Relaxed structures: Fm-3m Al(111) on I4/mcm TlInTe2(110)

19 cells of Al(111) on 3 of TlInTe2(110), with [5-3-2] along [1-10]; the film is strained by +2.1% and −1.6% in the plane and +0.0% along its normal. The learned potential PET-MAD placed the film on the substrate, for up to three pairs of terminations. DFT then relaxed up to 6 Å on each side of the interface, with the rest of the substrate held and the rest of the film rigid, and the same atoms of each slab alone.

The interface (Al114In24Te48Tl24), relaxed in r2SCAN+rVV10:
210
Lattice="-10.3539 6.2025 0 -0.3964 -12.405 0 0 0 51.2" pbc="T T F"
Tl -4.646 -7.857 6.889
Tl -7.965 -1.654 6.889
Tl -0.93 -1.654 6.889
Te -2.951 -10.863 7.271
Te -6.27 -4.661 7.271
Te -9.589 1.542 7.271
In -2.031 -9.35 9.448
In -7.274 -6.148 9.435
In -0.239 -6.148 9.435
In -5.35 -3.147 9.448
In -3.558 0.054 9.435
In -8.669 3.055 9.448
Te -6.303 -8.82 9.52
Te -2.995 -6.683 9.48
Te -9.622 -2.618 9.52
Te -2.587 -2.618 9.52
Te -6.314 -0.48 9.48
Te -9.633 5.723 9.48
Te -6.308 -4.658 11.63
Te -9.627 1.544 11.63
Te -2.593 1.544 11.63
Tl -4.644 -7.753 12.517
Tl -9.821 -4.652 12.517
Tl -2.787 -4.652 12.517
Tl -7.964 -1.551 12.517
Tl -0.929 -1.551 12.517
Tl -6.106 1.551 12.517
Te -1.127 -7.753 13.357
Te -4.446 -1.551 13.357
Te -7.765 4.652 13.357
In -2.056 -9.304 15.534
In -7.233 -6.202 15.534
In -0.198 -6.202 15.534
Te -4.437 -5.771 15.534
Te -8.171 -3.533 15.534
Te -1.137 -3.533 15.534
In -5.375 -3.101 15.534
In -3.517 0 15.534
Te -7.756 0.432 15.534
Te -0.721 0.432 15.534
Te -4.456 2.669 15.534
In -8.694 3.101 15.534
Te -1.127 -7.753 17.711
Te -4.446 -1.551 17.711
Te -7.765 4.652 17.711
Tl -4.644 -7.753 18.552
Tl -9.821 -4.652 18.552
Tl -2.787 -4.652 18.552
Tl -7.964 -1.551 18.552
Tl -0.929 -1.551 18.552
Tl -6.106 1.551 18.552
Te -6.304 -4.652 19.392
Te -9.623 1.551 19.392
Te -2.588 1.551 19.392
In -2.056 -9.304 21.569
Te -2.994 -6.635 21.569
In -7.233 -6.202 21.569
In -0.198 -6.202 21.569
In -5.375 -3.101 21.569
Te -9.614 -2.669 21.569
Te -2.579 -2.669 21.569
Te -6.314 -0.432 21.569
In -3.517 0 21.569
In -8.694 3.101 21.569
Te -5.898 3.533 21.569
Te -9.633 5.77 21.569
Te -6.304 -4.652 23.746
Te -9.623 1.551 23.746
Te -2.588 1.551 23.746
Tl -4.644 -7.753 24.586
Tl -9.821 -4.652 24.586
Tl -2.787 -4.652 24.586
Tl -7.964 -1.551 24.586
Tl -0.929 -1.551 24.586
Tl -6.106 1.551 24.586
Te -1.135 -7.766 25.401
Te -4.436 -1.545 25.414
Te -7.763 4.649 25.377
Te -4.453 -5.793 27.546
Te -1.111 -3.524 27.548
In -10.521 0.009 27.532
Te -1.132 -11.961 27.596
In -2.077 -9.288 27.593
In -7.241 -6.221 27.564
Te -8.165 -3.541 27.561
In -5.387 -3.115 27.555
In -3.506 -0.031 27.618
Te -7.745 0.432 27.562
Te -4.449 2.648 27.602
In -8.677 3.109 27.562
Te -1.05 -7.733 29.755
Te -4.492 -1.596 29.798
Te -7.785 4.658 29.771
Tl -2.776 -4.695 30.051
Tl -9.791 -4.675 30.168
Tl -6.131 1.575 30.192
Al -1.607 -7.357 32.76
Al -7.13 -6.678 32.827
Al -0.879 -2.461 32.839
Al -3.634 -2.117 32.773
Al -6.42 -1.8 32.841
Al -1.899 0.163 32.837
Al -10.21 1.129 32.846
Al -8.468 3.394 32.843
Al -0.591 -9.964 32.944
Al -3.339 -9.635 32.851
Al -4.367 -7.024 32.852
Al -9.902 -6.407 32.942
Al -2.617 -4.741 32.937
Al -5.386 -4.406 32.865
Al -8.137 -4.081 32.876
Al -9.183 -1.496 32.861
Al -4.652 0.495 32.911
Al -7.462 0.784 32.883
Al -5.693 3.129 32.918
Al -0.828 -11.616 35.225
Al -1.854 -8.99 35.213
Al -4.617 -8.665 35.21
Al -2.876 -6.396 35.214
Al -5.644 -6.05 35.195
Al -8.403 -5.729 35.222
Al -1.132 -4.098 35.209
Al -3.904 -3.77 35.219
Al -6.669 -3.441 35.204
Al -9.433 -3.122 35.223
Al -2.169 -1.494 35.195
Al -4.929 -1.173 35.198
Al -7.701 -0.838 35.204
Al -10.477 -0.515 35.195
Al -3.186 1.127 35.21
Al -5.964 1.446 35.216
Al -8.727 1.775 35.201
Al -6.996 4.068 35.215
Al -9.758 4.38 35.218
Al -2.115 -10.639 37.514
Al -0.376 -8.354 37.514
Al -3.143 -8.027 37.514
Al -5.909 -7.701 37.514
Al -8.675 -7.374 37.514
Al -1.403 -5.742 37.514
Al -4.17 -5.415 37.514
Al -6.936 -5.089 37.514
Al -9.703 -4.763 37.514
Al -2.431 -3.13 37.514
Al -5.197 -2.804 37.514
Al -7.964 -2.477 37.514
Al -0.692 -0.845 37.514
Al -3.458 -0.519 37.514
Al -6.224 -0.192 37.514
Al -8.991 0.134 37.514
Al -4.485 2.093 37.514
Al -7.252 2.419 37.514
Al -10.018 2.746 37.514
Al -0.614 -9.986 39.811
Al -3.38 -9.659 39.811
Al -1.641 -7.374 39.811
Al -4.407 -7.048 39.811
Al -7.174 -6.721 39.811
Al -9.94 -6.395 39.811
Al -2.668 -4.763 39.811
Al -5.434 -4.436 39.811
Al -8.201 -4.11 39.811
Al -0.929 -2.478 39.811
Al -3.695 -2.151 39.811
Al -6.462 -1.825 39.811
Al -9.228 -1.498 39.811
Al -1.956 0.134 39.811
Al -4.723 0.461 39.811
Al -7.489 0.787 39.811
Al -10.255 1.113 39.811
Al -5.75 3.072 39.811
Al -8.516 3.398 39.811
Al -0.863 -11.601 42.102
Al -1.89 -8.989 42.102
Al -4.657 -8.663 42.102
Al -2.918 -6.378 42.102
Al -5.684 -6.051 42.102
Al -8.45 -5.725 42.102
Al -1.178 -4.093 42.102
Al -3.945 -3.766 42.102
Al -6.711 -3.44 42.102
Al -9.478 -3.114 42.102
Al -2.206 -1.481 42.102
Al -4.972 -1.155 42.102
Al -7.739 -0.828 42.102
Al -10.505 -0.502 42.102
Al -3.233 1.13 42.102
Al -5.999 1.457 42.102
Al -8.766 1.783 42.102
Al -7.027 4.068 42.102
Al -9.793 4.395 42.102
Al -2.14 -10.612 44.418
Al -0.401 -8.327 44.418
Al -3.167 -8.001 44.418
Al -5.934 -7.674 44.418
Al -8.7 -7.348 44.418
Al -1.428 -5.715 44.418
Al -4.194 -5.389 44.418
Al -6.961 -5.063 44.418
Al -9.727 -4.736 44.418
Al -2.455 -3.104 44.418
Al -5.222 -2.777 44.418
Al -7.988 -2.451 44.418
Al -0.716 -0.819 44.418
Al -3.482 -0.492 44.418
Al -6.249 -0.166 44.418
Al -9.015 0.161 44.418
Al -4.51 2.119 44.418
Al -7.276 2.446 44.418
Al -10.043 2.772 44.418

The strained slab of Fm-3m Al(111) alone (Al114), relaxed in r2SCAN+rVV10:
114
Lattice="-10.3539 6.2025 0 -0.3964 -12.405 0 0 0 25.6" pbc="T T F"
Al -0.554 -9.948 7.007
Al -3.321 -9.622 7.007
Al -1.582 -7.337 7.007
Al -4.348 -7.01 7.007
Al -7.114 -6.684 7.007
Al -9.881 -6.357 7.007
Al -2.609 -4.725 7.007
Al -5.375 -4.399 7.007
Al -8.142 -4.072 7.007
Al -0.87 -2.44 7.007
Al -3.636 -2.113 7.007
Al -6.402 -1.787 7.007
Al -9.169 -1.461 7.007
Al -1.897 0.172 7.007
Al -4.663 0.498 7.007
Al -7.43 0.825 7.007
Al -10.196 1.151 7.007
Al -5.691 3.11 7.007
Al -8.457 3.436 7.007
Al -0.811 -11.589 9.351
Al -1.838 -8.977 9.351
Al -4.604 -8.651 9.351
Al -2.865 -6.365 9.351
Al -5.632 -6.039 9.351
Al -8.398 -5.713 9.351
Al -1.126 -4.08 9.351
Al -3.892 -3.754 9.351
Al -6.659 -3.428 9.351
Al -9.425 -3.101 9.351
Al -2.153 -1.469 9.351
Al -4.92 -1.142 9.351
Al -7.686 -0.816 9.351
Al -10.453 -0.489 9.351
Al -3.181 1.143 9.351
Al -5.947 1.469 9.351
Al -8.713 1.796 9.351
Al -6.974 4.081 9.351
Al -9.741 4.407 9.351
Al -2.094 -10.602 11.65
Al -0.354 -8.317 11.65
Al -3.121 -7.991 11.65
Al -5.887 -7.664 11.65
Al -8.654 -7.338 11.65
Al -1.382 -5.705 11.65
Al -4.148 -5.379 11.65
Al -6.915 -5.053 11.65
Al -9.681 -4.726 11.65
Al -2.409 -3.094 11.65
Al -5.176 -2.767 11.65
Al -7.942 -2.441 11.65
Al -0.67 -0.809 11.65
Al -3.436 -0.482 11.65
Al -6.203 -0.156 11.65
Al -8.969 0.171 11.65
Al -4.464 2.129 11.65
Al -7.23 2.456 11.65
Al -9.996 2.782 11.65
Al -0.592 -9.949 13.947
Al -3.358 -9.623 13.947
Al -1.619 -7.338 13.947
Al -4.386 -7.011 13.947
Al -7.152 -6.685 13.947
Al -9.918 -6.358 13.947
Al -2.646 -4.726 13.947
Al -5.413 -4.4 13.947
Al -8.179 -4.073 13.947
Al -0.907 -2.441 13.947
Al -3.674 -2.115 13.947
Al -6.44 -1.788 13.947
Al -9.207 -1.462 13.947
Al -1.934 0.171 13.947
Al -4.701 0.497 13.947
Al -7.467 0.824 13.947
Al -10.234 1.15 13.947
Al -5.728 3.109 13.947
Al -8.495 3.435 13.947
Al -0.841 -11.565 16.238
Al -1.869 -8.953 16.238
Al -4.635 -8.627 16.238
Al -2.896 -6.341 16.238
Al -5.662 -6.015 16.238
Al -8.429 -5.688 16.238
Al -1.157 -4.056 16.238
Al -3.923 -3.73 16.238
Al -6.69 -3.403 16.238
Al -9.456 -3.077 16.238
Al -2.184 -1.445 16.238
Al -4.95 -1.118 16.238
Al -7.717 -0.792 16.238
Al -10.483 -0.465 16.238
Al -3.211 1.167 16.238
Al -5.978 1.493 16.238
Al -8.744 1.82 16.238
Al -7.005 4.105 16.238
Al -9.771 4.431 16.238
Al -2.118 -10.576 18.554
Al -0.379 -8.291 18.554
Al -3.145 -7.964 18.554
Al -5.912 -7.638 18.554
Al -8.678 -7.311 18.554
Al -1.406 -5.679 18.554
Al -4.173 -5.352 18.554
Al -6.939 -5.026 18.554
Al -9.706 -4.7 18.554
Al -2.433 -3.067 18.554
Al -5.2 -2.741 18.554
Al -7.966 -2.415 18.554
Al -0.694 -0.782 18.554
Al -3.461 -0.456 18.554
Al -6.227 -0.129 18.554
Al -8.994 0.197 18.554
Al -4.488 2.156 18.554
Al -7.254 2.482 18.554
Al -10.021 2.809 18.554
